Relaxed structures from a DFT study of CH2CHCO adsorbed on Ru(0001)

They can include metastable forms and reference structures, such as a clean host or a free molecule. Learned potentials proposed many of the starting structures, and made any amorphous part.

A slab (C3H3ORu64), relaxed in rev-vdW-DF2 with the first 32 atoms held:
71
Lattice="10.8425 0 0 -5.4212 9.3898 0 0 0 22.5" pbc="T T F"
Ru 0 1.565 6
Ru 2.711 1.565 6
Ru 5.421 1.565 6
Ru 8.132 1.565 6
Ru -1.355 3.912 6
Ru 1.355 3.912 6
Ru 4.066 3.912 6
Ru 6.777 3.912 6
Ru -2.711 6.26 6
Ru 0 6.26 6
Ru 2.711 6.26 6
Ru 5.421 6.26 6
Ru -4.066 8.607 6
Ru -1.355 8.607 6
Ru 1.355 8.607 6
Ru 4.066 8.607 6
Ru 1.355 0.783 8.138
Ru 4.066 0.783 8.138
Ru 6.777 0.783 8.138
Ru 9.487 0.783 8.138
Ru 0 3.13 8.138
Ru 2.711 3.13 8.138
Ru 5.421 3.13 8.138
Ru 8.132 3.13 8.138
Ru -1.355 5.477 8.138
Ru 1.355 5.477 8.138
Ru 4.066 5.477 8.138
Ru 6.777 5.477 8.138
Ru -2.711 7.825 8.138
Ru 0 7.825 8.138
Ru 2.711 7.825 8.138
Ru 5.421 7.825 8.138
Ru -1.351 3.903 10.24
Ru 0.009 1.544 10.262
Ru 2.722 1.562 10.268
Ru 5.426 1.561 10.261
Ru 8.14 1.566 10.274
Ru 1.366 3.911 10.274
Ru 4.069 3.913 10.27
Ru 6.791 3.909 10.269
Ru -2.702 6.256 10.267
Ru 0.002 6.253 10.264
Ru 2.721 6.256 10.254
Ru 5.431 6.253 10.275
Ru -4.055 8.607 10.277
Ru -1.348 8.608 10.265
Ru 1.358 8.603 10.272
Ru 4.074 8.606 10.279
Ru 1.363 0.78 12.324
Ru 4.062 0.798 12.325
Ru 6.792 0.814 12.319
Ru 9.49 0.75 12.325
Ru 0.021 3.09 12.35
Ru 2.728 3.141 12.332
Ru 5.424 3.133 12.325
Ru 8.114 3.116 12.345
Ru 4.059 5.464 12.33
Ru 6.761 5.487 12.329
Ru -2.728 7.832 12.321
Ru 5.443 7.821 12.331
Ru 2.74 7.852 12.324
Ru -1.391 5.463 12.419
Ru 1.404 5.459 12.4
Ru 0.033 7.863 12.357
C 0.249 6.136 13.986
C -1.059 4.009 14.144
H -0.102 3.366 14.259
O 0.413 7.384 14.351
C -0.868 5.392 14.524
H -1.891 3.492 14.651
H -1.519 5.875 15.259

A slab (C3H3ORu64), relaxed in rev-vdW-DF2 with the first 32 atoms held:
71
Lattice="10.8425 0 0 -5.4212 9.3898 0 0 0 22.5" pbc="T T F"
Ru 0 1.565 6
Ru 2.711 1.565 6
Ru 5.421 1.565 6
Ru 8.132 1.565 6
Ru -1.355 3.912 6
Ru 1.355 3.912 6
Ru 4.066 3.912 6
Ru 6.777 3.912 6
Ru -2.711 6.26 6
Ru 0 6.26 6
Ru 2.711 6.26 6
Ru 5.421 6.26 6
Ru -4.066 8.607 6
Ru -1.355 8.607 6
Ru 1.355 8.607 6
Ru 4.066 8.607 6
Ru 1.355 0.783 8.138
Ru 4.066 0.783 8.138
Ru 6.777 0.783 8.138
Ru 9.487 0.783 8.138
Ru 0 3.13 8.138
Ru 2.711 3.13 8.138
Ru 5.421 3.13 8.138
Ru 8.132 3.13 8.138
Ru -1.355 5.477 8.138
Ru 1.355 5.477 8.138
Ru 4.066 5.477 8.138
Ru 6.777 5.477 8.138
Ru -2.711 7.825 8.138
Ru 0 7.825 8.138
Ru 2.711 7.825 8.138
Ru 5.421 7.825 8.138
Ru 1.354 8.604 10.241
Ru 0.006 1.565 10.254
Ru 2.722 1.56 10.281
Ru 5.412 1.571 10.26
Ru 8.146 1.564 10.275
Ru -1.347 3.902 10.271
Ru 1.361 3.912 10.272
Ru 4.078 3.911 10.276
Ru 6.789 3.909 10.268
Ru -2.706 6.252 10.262
Ru 0.01 6.262 10.27
Ru 2.716 6.256 10.269
Ru 5.431 6.253 10.267
Ru -4.063 8.602 10.272
Ru -1.343 8.601 10.274
Ru 4.067 8.601 10.265
Ru 1.396 0.788 12.324
Ru 4.046 0.793 12.325
Ru 6.759 0.814 12.349
Ru -0.008 3.123 12.332
Ru 2.722 3.147 12.332
Ru 5.426 3.131 12.323
Ru 8.152 3.137 12.336
Ru 1.356 5.448 12.33
Ru 4.065 5.446 12.322
Ru -1.352 5.474 12.327
Ru 6.79 5.462 12.326
Ru -2.673 7.818 12.317
Ru -0.017 7.811 12.346
Ru 9.499 0.828 12.404
Ru 2.684 7.796 12.416
Ru 5.474 7.833 12.355
C 4.085 8.88 13.991
C 1.59 8.796 14.148
H 6.925 0.554 14.263
O 5.251 8.404 14.353
C 2.887 8.277 14.525
H 0.728 8.328 14.654
H 2.985 7.468 15.256

A slab (C3H3ORu64), relaxed in rev-vdW-DF2 with the first 32 atoms held:
71
Lattice="10.8425 0 0 -5.4212 9.3898 0 0 0 22.5" pbc="T T F"
Ru 0 1.565 6
Ru 2.711 1.565 6
Ru 5.421 1.565 6
Ru 8.132 1.565 6
Ru -1.355 3.912 6
Ru 1.355 3.912 6
Ru 4.066 3.912 6
Ru 6.777 3.912 6
Ru -2.711 6.26 6
Ru 0 6.26 6
Ru 2.711 6.26 6
Ru 5.421 6.26 6
Ru -4.066 8.607 6
Ru -1.355 8.607 6
Ru 1.355 8.607 6
Ru 4.066 8.607 6
Ru 1.355 0.783 8.138
Ru 4.066 0.783 8.138
Ru 6.777 0.783 8.138
Ru 9.487 0.783 8.138
Ru 0 3.13 8.138
Ru 2.711 3.13 8.138
Ru 5.421 3.13 8.138
Ru 8.132 3.13 8.138
Ru -1.355 5.477 8.138
Ru 1.355 5.477 8.138
Ru 4.066 5.477 8.138
Ru 6.777 5.477 8.138
Ru -2.711 7.825 8.138
Ru 0 7.825 8.138
Ru 2.711 7.825 8.138
Ru 5.421 7.825 8.138
Ru 0.009 1.567 10.255
Ru 2.714 1.566 10.258
Ru 5.436 1.564 10.274
Ru 8.133 1.567 10.277
Ru -1.345 3.915 10.279
Ru 1.365 3.907 10.266
Ru 4.071 3.913 10.272
Ru 6.782 3.912 10.272
Ru -2.699 6.254 10.251
Ru 0.002 6.258 10.261
Ru 2.721 6.254 10.264
Ru 5.428 6.261 10.267
Ru -4.053 8.61 10.265
Ru -1.361 8.605 10.276
Ru 1.365 8.604 10.273
Ru 4.072 8.603 10.267
Ru 4.108 0.801 12.322
Ru 6.78 0.781 12.331
Ru 9.46 0.797 12.32
Ru 0.014 3.127 12.329
Ru 2.708 3.127 12.336
Ru 5.426 3.137 12.328
Ru 8.134 3.142 12.332
Ru 6.78 5.441 12.319
Ru -1.346 5.465 12.33
Ru 1.359 5.479 12.328
Ru 4.062 5.465 12.328
Ru 0.046 7.831 12.317
Ru 2.693 7.816 12.324
Ru 1.345 0.838 12.402
Ru 5.384 7.835 12.354
Ru -2.637 7.815 12.472
C -4.085 8.96 14.01
O 5.69 8.298 14.357
C -2.771 8.534 14.504
C -2.517 7.14 14.629
H -3.357 6.474 14.849
H -2.029 9.292 14.777
H -1.549 6.81 15.012

A slab (C3H3ORu64), relaxed in rev-vdW-DF2 with the first 32 atoms held:
71
Lattice="10.8425 0 0 -5.4212 9.3898 0 0 0 22.5" pbc="T T F"
Ru 0 1.565 6
Ru 2.711 1.565 6
Ru 5.421 1.565 6
Ru 8.132 1.565 6
Ru -1.355 3.912 6
Ru 1.355 3.912 6
Ru 4.066 3.912 6
Ru 6.777 3.912 6
Ru -2.711 6.26 6
Ru 0 6.26 6
Ru 2.711 6.26 6
Ru 5.421 6.26 6
Ru -4.066 8.607 6
Ru -1.355 8.607 6
Ru 1.355 8.607 6
Ru 4.066 8.607 6
Ru 1.355 0.783 8.138
Ru 4.066 0.783 8.138
Ru 6.777 0.783 8.138
Ru 9.487 0.783 8.138
Ru 0 3.13 8.138
Ru 2.711 3.13 8.138
Ru 5.421 3.13 8.138
Ru 8.132 3.13 8.138
Ru -1.355 5.477 8.138
Ru 1.355 5.477 8.138
Ru 4.066 5.477 8.138
Ru 6.777 5.477 8.138
Ru -2.711 7.825 8.138
Ru 0 7.825 8.138
Ru 2.711 7.825 8.138
Ru 5.421 7.825 8.138
Ru 4.072 3.911 10.213
Ru 0.013 1.563 10.271
Ru 2.713 1.569 10.273
Ru 5.428 1.569 10.276
Ru 8.138 1.563 10.264
Ru -1.347 3.906 10.271
Ru 1.36 3.905 10.265
Ru 6.787 3.907 10.27
Ru -2.7 6.256 10.274
Ru 0.002 6.26 10.268
Ru 2.716 6.257 10.271
Ru 5.425 6.259 10.278
Ru -4.064 8.603 10.258
Ru -1.351 8.599 10.268
Ru 1.366 8.603 10.274
Ru 4.074 8.602 10.263
Ru 4.087 0.723 12.324
Ru 6.789 0.763 12.326
Ru 9.474 0.771 12.328
Ru 8.146 3.123 12.325
Ru -1.35 5.474 12.327
Ru 1.321 5.513 12.325
Ru 6.816 5.498 12.324
Ru -2.709 7.826 12.327
Ru 0.003 7.83 12.323
Ru 2.713 7.827 12.328
Ru 5.424 7.835 12.327
Ru 1.35 0.768 12.384
Ru -0.018 3.128 12.369
Ru 5.458 3.112 12.39
Ru 4.075 5.5 12.364
Ru 2.684 3.118 12.484
C 4.056 3.878 13.801
C 1.563 2.346 13.934
H 4.013 5.02 14.161
C 4.993 3.137 14.574
H 4.732 2.133 14.921
O 1.335 2.238 15.092
H 5.725 3.663 15.195
